Relaxed surfaces of BaK2Mo2O8 (R-3m)

Miller indices refer to the conventional cell with roughly a = 6.0 Å, c = 21.1 Å. A slab's termination, or an adsorbate's site, needn't be the most stable one. Unless it was free, the lattice is the bulk crystal's, which may come from another functional.

A (0001) slab (2 Ba, 4 K, 4 Mo and 16 O atoms), relaxed in r2SCAN+rVV10:
26
Lattice="5.9312 0 0 -2.9656 5.1366 0 0 0 28.7252" pbc="T T F"
K 0 0 8.039
O 2.966 0.047 8.699
O 1.524 2.545 8.699
O 4.407 2.545 8.699
Mo 2.966 1.712 9.287
O 0 0 10.568
Ba 0 3.424 10.778
O 2.966 1.712 11.059
Mo 0 0 12.339
O 0 1.673 12.904
O -1.517 4.3 12.904
O 1.517 4.3 12.904
K 2.966 1.712 13.717
K 0 3.424 15.008
O 1.449 0.836 15.822
O 4.483 0.836 15.822
O 2.966 3.464 15.822
Mo 0 0 16.386
O 0 3.424 17.666
Ba 2.966 1.712 17.948
O 0 0 18.157
Mo 0 3.424 19.438
O -1.442 2.592 20.027
O 1.442 2.592 20.027
O 0 5.089 20.027
K 0 0 20.686

A (01-15) slab (4 Ba, 8 K, 8 Mo and 32 O atoms), relaxed in r2SCAN+rVV10 with the first 20 atoms held:
52
Lattice="5.9312 0 0 2.9656 11.1263 0 0 0 28.2058" pbc="T T F"
O 2.966 3.211 11.911
K 2.966 5.903 12.411
Mo 5.931 8.106 12.384
Mo 2.966 1.56 12.541
K 5.931 3.763 12.514
Ba 2.966 10.396 12.462
O 5.931 6.454 13.014
O 1.517 1.281 13.514
O 4.414 1.281 13.514
O 5.931 9.235 13.744
O 2.966 7.605 14.462
O 1.517 4.433 14.692
O 4.414 4.433 14.692
O 2.966 10.385 15.192
K 5.931 1.951 15.692
Mo 2.966 4.153 15.665
Ba 5.931 6.444 15.743
Mo 2.966 8.734 15.822
K 5.931 10.937 15.795
O 2.966 2.502 16.295
O 5.931 4.305 8.005
O 1.472 1.234 8.269
O 4.459 1.234 8.269
O 5.931 7.199 8.543
K 5.931 9.972 9.068
Mo 5.931 0.884 9.166
Ba 2.966 3.201 9.216
Mo 5.931 5.563 9.216
K 2.966 7.607 9.378
O 2.966 10.284 9.607
O 1.479 5.317 10.183
O 4.453 5.317 10.183
O 5.931 1.831 10.666
O 2.966 0.407 11.202
O 4.48 8.388 11.416
O 7.382 8.388 11.416
O 4.417 8.452 16.789
O 7.446 8.452 16.789
O 2.966 5.306 17.004
O 5.931 3.882 17.54
O 1.479 0.396 18.023
O 4.453 0.396 18.023
O 5.931 6.555 18.599
K 5.931 9.232 18.828
Mo 5.931 0.15 18.989
Ba 2.966 2.512 18.989
Mo 5.931 4.83 19.04
K 2.966 6.867 19.138
O 2.966 9.64 19.663
O 1.472 4.479 19.937
O 4.459 4.479 19.937
O 5.931 1.408 20.201

A (11-20) slab (4 Ba, 8 K, 8 Mo and 32 O atoms), relaxed in r2SCAN+rVV10:
52
Lattice="7.8887 0 0 3.4292 9.2548 0 0 0 27.5939" pbc="T T F"
O 5.95 0.037 8.005
O 5.368 9.218 8.005
Mo 5.852 1.118 9.345
O 4.427 2.186 9.306
O 6.891 7.069 9.306
Mo 5.466 8.137 9.345
O 7.185 2.301 9.387
K 1.858 2.374 9.369
K 9.46 6.881 9.369
O 4.133 6.954 9.387
Ba 5.659 4.627 9.624
O 5.833 0.119 10.833
O 3.293 4.429 10.846
O 8.025 4.826 10.846
O 5.485 9.136 10.833
K 3.8 1.776 12.25
O 1.115 2.445 12.262
O 6.186 3.169 12.326
Mo 7.849 3.785 12.265
Mo 3.468 5.47 12.265
O 5.132 6.085 12.326
O 10.203 6.81 12.262
K 7.518 7.479 12.25
Ba 0 0 12.569
O 3.254 4.501 13.721
O 8.063 4.754 13.721
O 2.405 0.127 13.873
O 8.913 9.128 13.873
Ba 5.659 4.627 15.025
Mo 5.698 0.842 15.329
O 7.362 1.458 15.268
O 4.544 2.182 15.332
K 1.859 2.852 15.344
K 9.459 6.403 15.344
O 6.774 7.073 15.332
O 3.956 7.797 15.268
Mo 5.62 8.412 15.329
O 2.366 0.199 16.748
O 8.952 9.056 16.748
O 7.715 4.508 16.761
O 3.603 4.746 16.761
Ba 0 0 17.97
K 3.801 2.253 18.225
O 6.362 2.327 18.207
Mo 7.696 3.51 18.249
Mo 3.622 5.745 18.249
O 4.956 6.928 18.207
K 7.517 7.001 18.225
O 1.232 2.442 18.288
O 10.086 6.813 18.288
O 7.598 4.59 19.589
O 3.72 4.664 19.589

A (01-12) slab (3 Ba, 6 K, 6 Mo and 24 O atoms), relaxed in r2SCAN+rVV10:
39
Lattice="5.9312 0 0 0 7.8887 0 0 0 29.3359" pbc="T T F"
O 0 0.734 7.736
K 2.966 1.728 8.402
O 0 5.89 8.739
Mo 0 7.599 9.147
O 1.494 3.372 9.951
O 4.437 3.372 9.951
O 1.487 0.013 10.098
O 4.444 0.013 10.098
Ba 2.966 5.631 10.23
Mo 0 3.534 10.889
O 0 5.09 11.74
K 2.966 1.566 11.845
O 0 2.295 12.146
O 2.966 6.81 12.597
K 0 7.545 12.809
O 2.966 3.983 13.039
Mo 2.966 5.554 13.846
O 1.517 1.172 14.492
O 4.415 1.172 14.492
Ba 0 3.429 14.668
O 1.517 5.687 14.844
O 4.415 5.687 14.844
Mo 2.966 1.304 15.49
O 2.966 2.875 16.297
K 0 7.202 16.527
O 2.966 0.048 16.739
O 0 4.564 17.19
K 2.966 5.293 17.491
O 0 1.769 17.596
Mo 0 3.324 18.447
Ba 2.966 1.228 19.106
O 1.487 6.845 19.238
O 4.444 6.845 19.238
O 1.494 3.487 19.384
O 4.437 3.487 19.384
Mo 0 7.148 20.189
O 0 0.968 20.597
K 2.966 5.131 20.934
O 0 6.124 21.6
